Relaxed surfaces of BaTi6O13 (P-1)

Miller indices refer to the conventional cell with roughly a = 7.5 Å, b = 7.5 Å, c = 9.9 Å, alpha = 72.3°, beta = 74.8°, gamma = 61.5°. A slab's termination, or an adsorbate's site, needn't be the most stable one. Unless it was free, the lattice is the bulk crystal's, which may come from another functional.

A (100) slab (4 Ba, 52 O and 24 Ti atoms), relaxed in r2SCAN:
80
Lattice="7.5383 0 0 2.9853 9.4319 0 0 0 28.1366" pbc="T T F"
O 5.859 1.439 7.945
O 4.49 3.963 7.907
O 1.877 5.589 8.367
O 6.832 8.659 8.358
Ba 1.218 1.417 8.927
O 7.303 3.659 8.888
Ti 5.607 2.929 8.984
Ti 3.536 4.997 8.987
O 9.832 8.645 9.099
Ti 5.244 0.211 9.181
O 4.373 6.642 9.227
O 3.952 1.737 9.705
Ti 8.36 4.965 9.713
Ti 6.151 7.751 9.729
O 2.349 3.841 9.983
O 6.797 6.041 10.115
Ti 3.191 7.718 10.345
O 4.815 8.793 10.422
O 6.328 1.488 10.451
O 4.874 4.08 10.539
O 7.53 8.551 10.847
O 9.389 6.439 10.917
Ti 3.471 2.72 11.269
O 1.823 1.945 11.724
O 7.653 4.203 11.65
Ti 6.018 5.158 11.752
O 10.14 8.732 11.84
O 4.43 6.42 11.958
Ti 6.142 0.913 12.194
Ti 8.563 7.443 12.31
O 4.449 1.736 12.454
O 2.827 4.097 12.657
O 6.99 6.578 12.825
Ti 1.048 3.138 12.947
Ba 5.389 8.971 13.062
O 7.086 2.013 13.231
O 5.438 4.58 13.424
Ti 3.621 5.606 13.41
O 8.314 8.963 13.528
O 2.163 6.791 13.717
O 8.081 4.526 14.419
O 1.93 2.354 14.609
Ti 6.624 5.711 14.727
O 4.806 6.737 14.713
O 3.158 9.303 14.906
Ba 4.855 2.346 15.074
Ti 9.197 8.178 15.19
O 3.254 4.739 15.311
O 7.417 7.22 15.479
O 2.81 0.149 15.683
Ti 1.682 3.874 15.827
Ti 1.117 0.971 15.943
O 5.814 4.897 16.178
O 7.643 2.585 16.296
Ti 4.226 6.159 16.385
O 8.421 9.372 16.412
O 2.591 7.114 16.486
Ti 6.773 8.597 16.868
O 8.394 4.878 17.22
O 2.714 2.766 17.289
O 5.37 7.237 17.598
O 0.931 0.397 17.685
O 5.43 2.523 17.714
Ti 7.053 3.598 17.792
O 3.447 5.276 18.021
O 7.895 7.476 18.154
O 3.306 0.148 18.432
Ti 4.093 3.566 18.407
Ti 9.423 6.352 18.423
O 5.871 4.675 18.91
Ti 2.015 1.674 18.955
O 7.95 2.671 19.037
Ti 6.708 6.32 19.149
Ba 6.04 0.468 19.209
O 2.941 7.658 19.249
Ti 4.637 8.388 19.153
O 3.412 2.658 19.778
O 8.367 5.728 19.769
O 1.4 0.446 20.191
O 5.754 7.354 20.229

A (11-2) slab (8 Ba, 104 O and 48 Ti atoms), relaxed in r2SCAN:
160
Lattice="7.6207 0 0 0.4773 18.698 0 0 0 29.0222" pbc="T T F"
O 5.315 8.324 7.968
O 5.653 13.438 8.217
O 0.563 9.186 8.433
O 0.723 13.748 8.463
O 1.204 0.315 8.725
O 4.265 0.406 8.768
O 1.813 5.348 8.761
O 3.274 9.847 8.974
Ti 6.984 12.52 9.029
O 3.213 14.739 9.003
Ti 3.969 7.975 9.128
Ti 6.58 8.927 9.16
O 6.017 10.801 9.228
O 5.746 16.048 9.237
O 4.32 6.092 9.311
Ti 2.145 13.267 9.496
Ti 2.553 0.817 9.647
O 2.451 2.676 9.571
O 7.011 6.886 9.609
O 1.137 11.594 9.567
Ti 4.903 14.395 9.581
Ba 6.995 2.098 9.677
Ti 3.147 4.393 9.671
Ba 0.971 16.476 9.757
Ti 5.205 17.71 9.794
Ti 1.586 9.793 9.877
O 3.857 12.454 9.966
Ti 1.057 6.262 10.121
O 2.194 7.771 10.133
O 4.969 3.843 10.161
Ti 5.835 5.51 10.379
Ti 4.32 10.729 10.356
O 3.458 17.529 10.352
O 4.946 8.636 10.471
O 6.569 13.399 10.573
O 7.539 4.606 10.747
O 6.694 18.277 10.71
O 7.615 9.403 10.943
O 1.615 14.018 11.113
O 2.503 5.061 11.213
O 1.434 0.5 11.413
O 2.78 10.285 11.454
O 4.374 14.83 11.61
O 4.064 0.821 11.662
O 5.481 10.984 11.94
O 5.392 6.007 12.027
O 0.591 6.577 12.227
Ti 7.628 13.518 12.219
O 7.091 15.599 12.165
Ti 3.213 18.009 12.234
O 6.665 1.775 12.3
Ti 5.61 0.24 12.456
O 0.515 11.795 12.539
O 2.16 16.447 12.453
Ti 0.964 4.598 12.553
Ti 7.08 9.912 12.649
O 1.582 2.849 12.661
Ba 3.285 7.718 12.742
Ti 2.838 14.414 12.672
O 4.943 17.28 12.767
O 3.282 12.61 12.948
Ti 0.728 1.306 13.034
Ba 4.33 3.498 13.08
O 6.16 8.395 13.138
Ti 5.468 15.501 13.102
Ti 6.724 6.693 13.327
O 7.747 18.122 13.286
Ti 2.143 11.003 13.422
O 6.06 13.482 13.355
O 1.084 9.473 13.525
Ti 5.016 11.89 13.5
O 7.08 4.561 13.576
O 1.12 14.317 13.591
Ti 0.575 16.395 13.631
O 2.305 0.279 13.813
O 2.206 5.19 13.9
O 3.801 10.226 14.03
O 3.838 15.073 14.142
O 5.027 0.898 14.35
O 6.315 10.811 14.355
O 5.285 6.011 14.668
O 6.573 15.924 14.672
O 0.141 1.748 14.88
O 0.178 6.596 14.993
O 1.773 11.632 15.122
O 1.674 16.543 15.209
Ti 3.404 0.427 15.391
O 2.859 2.505 15.431
O 4.52 12.261 15.446
Ti 6.584 4.932 15.523
O 2.895 7.349 15.498
Ti 1.836 5.818 15.6
O 5.54 3.34 15.667
Ti 4.876 10.129 15.695
O 4.33 17.397 15.736
Ti 6.132 1.321 15.92
O 5.44 8.427 15.885
Ba 7.27 13.323 15.942
Ti 3.251 15.515 15.988
O 0.697 4.212 16.075
Ti 1.141 2.407 16.35
Ba 0.694 9.104 16.28
O 7.134 18.24 16.255
Ti 4.52 6.909 16.373
O 2.397 13.973 16.362
O 3.464 5.026 16.483
Ti 3.015 12.224 16.469
O 1.819 0.375 16.57
Ti 5.99 16.582 16.566
O 4.935 15.047 16.723
Ti 3.972 3.303 16.803
O 3.388 10.244 16.796
Ti 1.244 17.51 16.789
O 4.509 1.223 16.857
O 6.208 10.814 16.995
O 6.119 5.837 17.082
O 7.226 1.991 17.412
O 7.536 16.001 17.36
O 1.199 6.536 17.568
O 2.545 16.321 17.609
O 1.476 11.761 17.809
O 2.364 2.803 17.909
O 3.985 7.419 18.079
O 4.061 12.216 18.276
O 5.383 17.242 18.312
O 5.031 3.423 18.449
O 6.653 8.185 18.551
Ti 5.765 11.312 18.643
Ti 7.28 6.092 18.666
O 0.998 17.991 18.67
O 1.785 9.05 18.889
Ti 2.922 10.56 18.901
O 6.63 12.979 18.861
O 0.122 4.368 19.056
Ti 2.393 7.029 19.145
Ti 6.872 17.809 19.228
Ba 3.008 0.346 19.265
Ba 4.604 14.724 19.346
Ti 6.697 2.427 19.441
O 4.589 9.935 19.413
Ti 0.832 12.429 19.351
Ti 1.426 16.004 19.375
Ti 1.834 3.555 19.527
O 2.842 5.227 19.455
O 1.528 14.146 19.451
O 7.28 10.73 19.711
O 5.854 0.773 19.785
O 5.582 6.021 19.794
Ti 5.02 7.895 19.862
Ti 7.631 8.847 19.895
O 0.766 2.082 20.019
Ti 4.615 4.302 19.994
O 0.705 6.975 20.048
O 2.166 11.473 20.262
O 7.335 16.416 20.254
O 2.775 16.506 20.297
O 3.256 3.073 20.56
O 3.416 7.635 20.589
O 5.947 3.384 20.805
O 6.284 8.497 21.054

A (111) slab (4 Ba, 52 O and 24 Ti atoms), relaxed in r2SCAN:
80
Lattice="7.6207 0 0 -3.5018 9.8706 0 0 0 27.4966" pbc="T T F"
O 0.176 0.405 7.898
O 2.131 5.482 7.869
O 3.229 2.211 8.003
Ti 1.653 1.32 8.482
O -2.543 7.749 8.545
Ba 4.636 5.071 8.707
O 5.82 2.558 9.025
O 2.737 0.073 9.123
Ti 3.711 8.922 9.066
Ti 4.358 1.37 9.256
O 0.276 7.45 9.282
Ti 1.452 5.84 9.357
O 1.935 9.675 9.572
O -0.163 4.771 9.734
O 1.065 2.3 9.924
O 2.791 7.312 9.872
Ti -1.287 8.105 9.877
Ti -0.67 3.061 10.357
O 2.654 4.628 10.42
O -3.002 9.312 10.572
O 3.811 2.039 10.826
O -1.766 6.634 10.922
Ti 1.494 8.265 10.933
Ti 2.2 3.181 11.379
O 5.644 4.022 11.433
O -0.241 8.952 11.459
O 1.033 6.528 11.606
O 6.521 1.635 11.691
Ti -0.495 5.515 11.773
O 0.578 3.828 12.05
Ti -0.034 0.257 12.322
O 2.554 8.794 12.355
O 1.607 1.217 12.48
Ti 4.915 2.608 12.577
Ba 3.764 6.228 12.738
O 3.275 3.471 12.884
Ti -0.712 9.711 13.087
O -2.367 8.698 13.316
O 4.373 0.873 13.358
O -1.074 5.955 13.454
O 5.782 3.259 14.042
O 0.335 8.341 14.139
O 7.075 0.516 14.18
Ti 1.919 9.373 14.41
O 1.434 5.743 14.612
Ba 0.944 2.986 14.759
Ti -0.206 6.607 14.919
O 3.102 7.997 15.017
O 2.154 0.42 15.141
Ti -2.878 8.957 15.175
O 4.131 5.386 15.447
Ti 5.204 3.699 15.724
O -1.812 7.579 15.805
O 3.676 2.687 15.891
O 4.95 0.262 16.038
O -0.936 5.193 16.063
Ti 2.509 6.033 16.118
Ti 3.215 0.949 16.564
O 6.475 2.58 16.575
O 0.897 7.175 16.671
O -3.412 9.773 16.924
O 2.055 4.586 17.077
Ti 5.378 6.153 17.139
Ti 5.995 1.109 17.619
O 1.917 1.902 17.625
O 3.644 6.914 17.572
O 4.872 4.443 17.762
O -0.728 9.41 17.925
Ti 3.257 3.374 18.14
O 4.432 1.764 18.215
Ti 0.35 7.844 18.24
Ti 0.997 0.292 18.43
O 1.971 9.141 18.374
O -1.112 6.657 18.472
Ba 0.072 4.143 18.789
O -0.37 1.465 18.952
Ti 3.056 7.894 19.014
O 1.48 7.003 19.493
O 2.578 3.732 19.628
O -3.088 8.809 19.599

A (21-1) slab (8 Ba, 104 O and 48 Ti atoms), relaxed in r2SCAN:
160
Lattice="12.2633 0 0 5.0767 12.168 0 0 0 28.2747" pbc="T T F"
O 9.206 2.585 8.06
O 4.481 4.254 8.301
O 11.041 5.207 8.303
O 1.771 3.832 8.353
O 6.146 6.857 8.513
O 8.318 5.068 8.717
O 12.571 7.768 8.675
Ba 2.889 6.514 8.811
Ti 3.446 3.057 8.892
Ti 7.928 6.84 8.924
O 9.743 7.638 8.961
Ti 9.847 4.069 9.107
O 7.497 8.87 9.053
O 4.317 8.974 9.084
O 14.069 10.144 9.098
O 4.704 1.615 9.172
O 10.326 0.372 9.34
Ti 8.843 1.438 9.363
Ti 11.321 6.618 9.444
O 11.085 10.152 9.444
O 8.821 11.255 9.415
Ti 9.197 9.442 9.632
O 5.302 11.447 9.627
O 11.546 2.922 9.676
Ti 15.824 10.607 9.652
Ti 10.398 12.158 9.675
O 7.299 0.441 9.836
Ti 5.78 8.218 9.818
Ti 12.706 9.22 9.837
O 1.546 1.747 9.897
Ti 12.149 1.03 9.951
Ti 13.208 3.7 9.963
O 12.958 5.591 10.333
Ba 6.263 4.276 10.371
O 8.866 2.842 10.508
O 3.075 3.92 10.519
O 10.212 5.313 10.714
O 7.492 6.832 10.699
O 4.716 6.794 10.774
O 14.18 8.148 10.976
O 11.686 7.749 11.082
O 8.918 9.261 11.378
O 15.61 10.558 11.437
O 6.138 9.109 11.487
O 10.443 12.094 11.505
O 12.843 10.328 11.686
O 11.899 0.924 11.804
Ba 7.4 11.743 11.804
Ti 12.469 12.114 11.805
Ti 13.047 6.716 11.941
O 9.088 0.686 12.122
O 6.77 2.041 12.113
O 13.329 3.351 12.077
O 3.75 2.135 12.345
Ti 7.782 7.867 12.261
Ti 3.034 3.903 12.425
O 2.516 5.842 12.402
Ti 9.918 5.279 12.532
Ti 4.364 6.506 12.519
Ti 14.456 9.183 12.498
Ti 8.539 2.65 12.613
O 8.19 4.463 12.567
O 4.759 4.673 12.64
O 10.457 3.235 12.722
O 9.254 7 12.84
Ti 15.699 11.933 12.908
O 11.855 5.7 13.005
O 3.841 8.362 13.013
Ti 5.166 1.33 13.051
Ti 12.088 2.441 13.068
O 6.17 7.091 13.078
O 13.298 8.096 13.404
Ti 5.579 9.112 13.358
Ba 10.773 9.385 13.419
O 5.145 10.949 13.517
O 7.488 9.268 13.629
O 11.901 12.136 13.642
O 14.706 10.653 13.866
O 9.202 12.091 13.891
O 1.323 1.304 14.035
O 11.069 0.926 14.24
O 8.267 2.307 14.384
O 2.762 3.745 14.408
O 5.568 2.262 14.633
O 9.98 5.13 14.646
O 12.323 3.449 14.757
Ba 6.695 5.013 14.856
Ti 11.889 5.286 14.917
O 4.17 6.302 14.871
Ti 7.225 0.9 15.223
O 11.299 7.307 15.196
Ti 5.38 11.957 15.207
O 13.627 6.036 15.262
O 5.614 8.698 15.27
Ti 1.769 2.465 15.367
O 8.214 7.398 15.435
O 12.709 9.725 15.635
O 7.011 11.163 15.553
Ti 7.55 9.119 15.743
O 9.278 9.935 15.708
Ti 8.93 11.748 15.661
Ti 3.013 5.215 15.776
Ti 13.104 7.891 15.755
Ti 14.434 10.495 15.85
O 8.641 0.095 15.93
O 14.952 8.556 15.873
Ti 9.687 6.531 16.014
O 5.622 0.189 16.162
O 3.303 1.544 16.153
O 16.402 11.047 16.197
Ti 4.421 7.682 16.334
O 12.756 1.306 16.471
Ti 4.999 2.284 16.47
Ba 10.069 2.655 16.471
O 4.625 4.07 16.589
O 7.025 2.304 16.769
O 1.859 3.84 16.838
O 11.33 5.289 16.788
O 8.55 5.137 16.897
O 5.782 6.649 17.193
O 3.288 6.25 17.299
O 12.752 7.604 17.501
O 9.977 7.566 17.575
O 7.256 9.085 17.561
O 14.394 10.478 17.756
O 8.603 11.556 17.767
O 4.511 8.807 17.942
Ba 11.205 10.122 17.904
Ti 12.506 1.2 18.324
Ti 16.523 10.698 18.312
O 10.846 0.482 18.378
O 5.093 1.788 18.439
Ti 4.763 5.178 18.438
Ti 11.688 6.18 18.456
Ti 7.07 2.24 18.6
O 12.166 2.951 18.647
Ti 1.644 3.791 18.623
Ti 8.271 4.956 18.643
O 5.922 11.476 18.599
O 6.383 4.246 18.831
Ti 6.147 7.78 18.831
Ti 3.548 0.792 18.912
O 2.066 1.858 18.935
O 8.647 3.143 18.86
O 7.688 0.614 19.103
O 3.399 4.254 19.177
O 13.152 5.424 19.191
O 9.972 5.528 19.222
Ti 7.621 10.329 19.168
O 7.725 6.76 19.314
Ti 9.54 7.558 19.351
Ti 14.022 11.34 19.382
Ba 14.58 7.884 19.463
O 4.898 6.63 19.599
O 9.151 9.33 19.558
O 11.323 7.541 19.762
O 15.697 10.566 19.921
O 6.427 9.191 19.972
O 12.987 10.144 19.974
O 8.262 11.813 20.215
